Relaxed surfaces of CoS2 (Pa-3)

Miller indices refer to the conventional cell with roughly a = 5.5 Å. A slab's termination, or an adsorbate's site, needn't be the most stable one. Unless it was free, the lattice is the bulk crystal's, which may come from another functional.

A (100) slab with C added as an adsorbate (1 C, 16 Co and 32 S atoms, net moment 14 μB), relaxed in r2SCAN with the first 24 atoms held:
49
Lattice="5.5277 5.5277 0 -5.5277 5.5277 0 0 0 23.5224" pbc="T T F"
S 0.641 3.437 5.686
S -3.405 6.201 5.686
S 2.123 6.201 5.686
S 0.641 8.965 5.686
Co 2.712 2.739 6.394
Co -5.476 5.503 6.394
Co 0.052 5.503 6.394
Co 2.712 8.267 6.394
S -0.615 2.143 6.799
S -2.148 4.907 6.799
S 3.379 4.907 6.799
S -0.615 7.671 6.799
S 0.613 4.907 8.534
S -3.377 7.67 8.534
S 2.151 7.67 8.534
S 0.613 10.434 8.534
Co -0.004 2.752 9.11
Co -2.76 5.516 9.11
Co 2.767 5.516 9.11
Co -0.004 8.28 9.11
S -2.153 3.368 9.715
S -0.611 6.132 9.715
S 4.917 6.132 9.715
S -2.153 8.896 9.715
S 0.605 3.363 11.278
S -3.369 6.141 11.297
S 2.149 6.139 11.29
S 0.623 8.911 11.287
Co 2.756 2.757 11.896
Co -5.522 5.521 11.891
Co 0.01 5.512 11.9
Co 2.757 8.284 11.902
S -0.618 2.142 12.471
S -2.144 4.914 12.478
S 3.381 4.9 12.462
S -0.606 7.689 12.494
S 2.211 2.231 14.202
S 0.613 4.891 14.16
S 2.126 7.673 14.241
S 0.594 10.456 14.159
Co 2.853 5.368 14.544
Co -0.052 2.755 14.574
Co -2.7 5.525 14.594
Co -0.22 8.292 14.561
C 3.401 3.477 14.935
S -0.629 0.669 15.282
S -2.116 3.443 15.302
S -0.675 6.235 15.305
S -1.386 8.698 16.442

A (100) slab (16 Co and 32 S atoms, net moment 16 μB), relaxed in r2SCAN with the first 24 atoms held:
48
Lattice="5.5277 5.5277 0 -5.5277 5.5277 0 0 0 23.5224" pbc="T T F"
S 0.641 3.437 5.686
S -3.405 6.201 5.686
S 2.123 6.201 5.686
S 0.641 8.965 5.686
Co 2.712 2.739 6.394
Co -5.476 5.503 6.394
Co 0.052 5.503 6.394
Co 2.712 8.267 6.394
S -0.615 2.143 6.799
S -2.148 4.907 6.799
S 3.379 4.907 6.799
S -0.615 7.671 6.799
S 0.613 4.907 8.534
S -3.377 7.67 8.534
S 2.151 7.67 8.534
S 0.613 10.434 8.534
Co -0.004 2.752 9.11
Co -2.76 5.516 9.11
Co 2.767 5.516 9.11
Co -0.004 8.28 9.11
S -2.153 3.368 9.715
S -0.611 6.132 9.715
S 4.917 6.132 9.715
S -2.153 8.896 9.715
S 0.612 3.369 11.307
S -3.375 6.134 11.308
S 2.153 6.133 11.307
S 0.612 8.897 11.307
Co 0.004 5.518 11.913
Co -2.767 8.281 11.912
Co 2.761 8.281 11.913
Co 0.004 11.046 11.913
S -0.613 2.144 12.489
S -2.15 4.908 12.488
S 3.378 4.908 12.488
S -0.613 7.672 12.489
S 0.617 4.91 14.223
S -3.379 7.673 14.223
S 2.149 7.673 14.224
S 0.616 10.437 14.223
Co -0.051 2.742 14.628
Co -2.711 5.506 14.629
Co 2.816 5.505 14.628
Co -0.052 8.27 14.628
S -0.641 0.676 15.335
S -2.122 3.44 15.336
S 3.405 3.44 15.335
S -0.641 6.204 15.336

A (100) slab with CH3 added as an adsorbate (1 C, 16 Co, 3 H and 32 S atoms, net moment 15 μB), relaxed in r2SCAN with the first 24 atoms held:
52
Lattice="5.5277 5.5277 0 -5.5277 5.5277 0 0 0 23.5224" pbc="T T F"
S 0.641 3.437 5.686
S -3.405 6.201 5.686
S 2.123 6.201 5.686
S 0.641 8.965 5.686
Co 2.712 2.739 6.394
Co -5.476 5.503 6.394
Co 0.052 5.503 6.394
Co 2.712 8.267 6.394
S -0.615 2.143 6.799
S -2.148 4.907 6.799
S 3.379 4.907 6.799
S -0.615 7.671 6.799
S 0.613 4.907 8.534
S -3.377 7.67 8.534
S 2.151 7.67 8.534
S 0.613 10.434 8.534
Co -0.004 2.752 9.11
Co -2.76 5.516 9.11
Co 2.767 5.516 9.11
Co -0.004 8.28 9.11
S -2.153 3.368 9.715
S -0.611 6.132 9.715
S 4.917 6.132 9.715
S -2.153 8.896 9.715
S 0.607 3.368 11.296
S -3.376 6.136 11.321
S 2.154 6.129 11.29
S 0.614 8.898 11.301
Co -5.519 5.519 11.907
Co 0.005 5.516 11.914
Co -2.768 8.277 11.909
Co 2.757 8.28 11.918
S -0.616 2.143 12.473
S -2.164 4.921 12.533
S 3.379 4.904 12.468
S -0.611 7.673 12.479
S -4.911 4.917 14.223
S 0.617 4.91 14.173
S -3.374 7.67 14.201
S 2.149 7.675 14.193
Co -0.051 2.742 14.6
Co 2.81 5.506 14.597
Co -0.051 8.265 14.617
Co -2.736 5.514 14.747
S -0.667 0.678 15.307
S -2.108 3.417 15.326
S 3.398 3.441 15.315
S -0.626 6.191 15.318
C -3.22 5.78 16.666
H -3.563 6.802 16.824
H -4.016 5.081 16.918
H -2.358 5.585 17.302
